Relaxed structures from a DFT study of Zr2Al3 (Fdd2)

They can include metastable forms and reference structures, such as a clean host or a free molecule. Learned potentials proposed many of the starting structures, and made any amorphous part.

A crystal (Zr2Al3), relaxed in rev-vdW-DF2:
{"group": "Fdd2", "cell": {"a": 9.598, "b": 13.909, "c": 5.57}, "sites": [["Al", "8a", 0, 0, 0.8711], ["Al", "16b", 0.0682, 0.3852, 0.9966], ["Zr", "16b", 0.0672, 0.3027, 0.5054]]}
